Relaxed structures: Fm-3m Ag(111) on P6/mmm YCu5(0001)

3 cells of Ag(111) on 1 of YCu5(0001), with [11-2] along [11-20]; the film is strained by −0.1% and −0.1% in the plane and +0.2% along its normal. The learned potential PET-MAD placed the film on the substrate, for up to three pairs of terminations. DFT then relaxed up to 6 Å on each side of the interface, with the rest of the substrate held and the rest of the film rigid, and the same atoms of each slab alone.

The interface (Ag15Cu15Y3), relaxed in r2SCAN+rVV10:
33
Lattice="4.9949 0 0 -2.4974 4.3257 0 0 0 34.56" pbc="T T F"
Cu 2.495 1.444 6.522
Cu 0 2.886 6.522
Y 4.992 0.001 6.75
Cu 2.497 0 8.537
Cu -1.249 2.163 8.537
Cu 1.25 2.164 8.538
Cu 2.499 1.443 10.537
Cu 0 2.884 10.538
Y 0 0.001 10.587
Cu -1.247 2.162 12.535
Cu 1.25 2.162 12.537
Cu 0.001 4.325 12.535
Cu 2.498 1.44 14.514
Cu 0.004 2.88 14.514
Y 2.499 4.322 14.688
Cu 1.251 2.158 16.514
Cu 3.746 2.161 16.512
Cu 0.005 4.321 16.511
Ag -2.495 4.321 17.954
Ag 2.497 1.434 18.743
Ag 0.001 2.874 18.743
Ag -0.811 1.413 20.994
Ag 1.681 2.899 20.998
Ag -0.858 4.324 20.994
Ag 3.341 0.007 23.342
Ag 0.844 1.449 23.342
Ag -1.654 2.891 23.342
Ag 0.013 0.004 25.696
Ag 2.51 1.446 25.696
Ag 0.013 2.888 25.696
Ag 1.677 0.007 28.059
Ag -0.82 1.448 28.059
Ag 1.677 2.89 28.059

The strained slab of Fm-3m Ag(111) alone (Ag15), relaxed in r2SCAN+rVV10:
15
Lattice="4.9949 0 0 -2.4974 4.3257 0 0 0 23.04" pbc="T T F"
Ag 2.497 1.435 6.805
Ag 0 2.877 6.804
Ag 2.497 4.319 6.804
Ag 4.166 1.433 9.17
Ag 1.668 2.876 9.169
Ag -0.83 4.317 9.169
Ag 0.836 1.433 11.519
Ag 3.333 2.875 11.519
Ag 0.836 4.317 11.519
Ag 2.502 1.43 13.873
Ag 0.005 2.872 13.873
Ag 2.502 4.314 13.873
Ag 4.167 1.433 16.236
Ag 1.669 2.875 16.236
Ag -0.828 4.316 16.236

The interface (Ag15Cu15Y3), relaxed in r2SCAN+rVV10:
33
Lattice="4.9949 0 0 -2.4974 4.3257 0 0 0 35.84" pbc="T T F"
Cu 2.493 0.002 7.132
Cu 1.243 2.161 7.13
Cu 3.744 2.163 7.133
Y 4.994 0 9.004
Cu 2.496 1.444 9.076
Cu 0.001 2.885 9.076
Cu 2.494 0 11.059
Cu 1.248 2.163 11.061
Cu 3.745 2.162 11.059
Y 2.493 4.323 12.986
Cu 2.484 1.446 13.075
Cu 0.007 2.876 13.075
Cu 2.5 0.003 15.079
Cu 1.244 2.16 15.085
Cu 3.742 2.169 15.079
Y 2.492 4.324 16.72
Cu 2.493 1.448 17.159
Cu 0.001 2.887 17.159
Ag 1.678 0.003 19.295
Ag 4.151 1.459 19.295
Ag 1.657 2.879 19.304
Ag 0.821 1.431 21.661
Ag 3.318 2.887 21.663
Ag 0.832 4.322 21.663
Ag 4.99 0.002 24.007
Ag 2.493 1.444 24.007
Ag -0.005 2.885 24.007
Ag 4.159 1.44 26.361
Ag 1.661 2.882 26.361
Ag -0.836 4.324 26.361
Ag 3.326 0.001 28.724
Ag 0.829 1.443 28.724
Ag 3.326 2.885 28.724
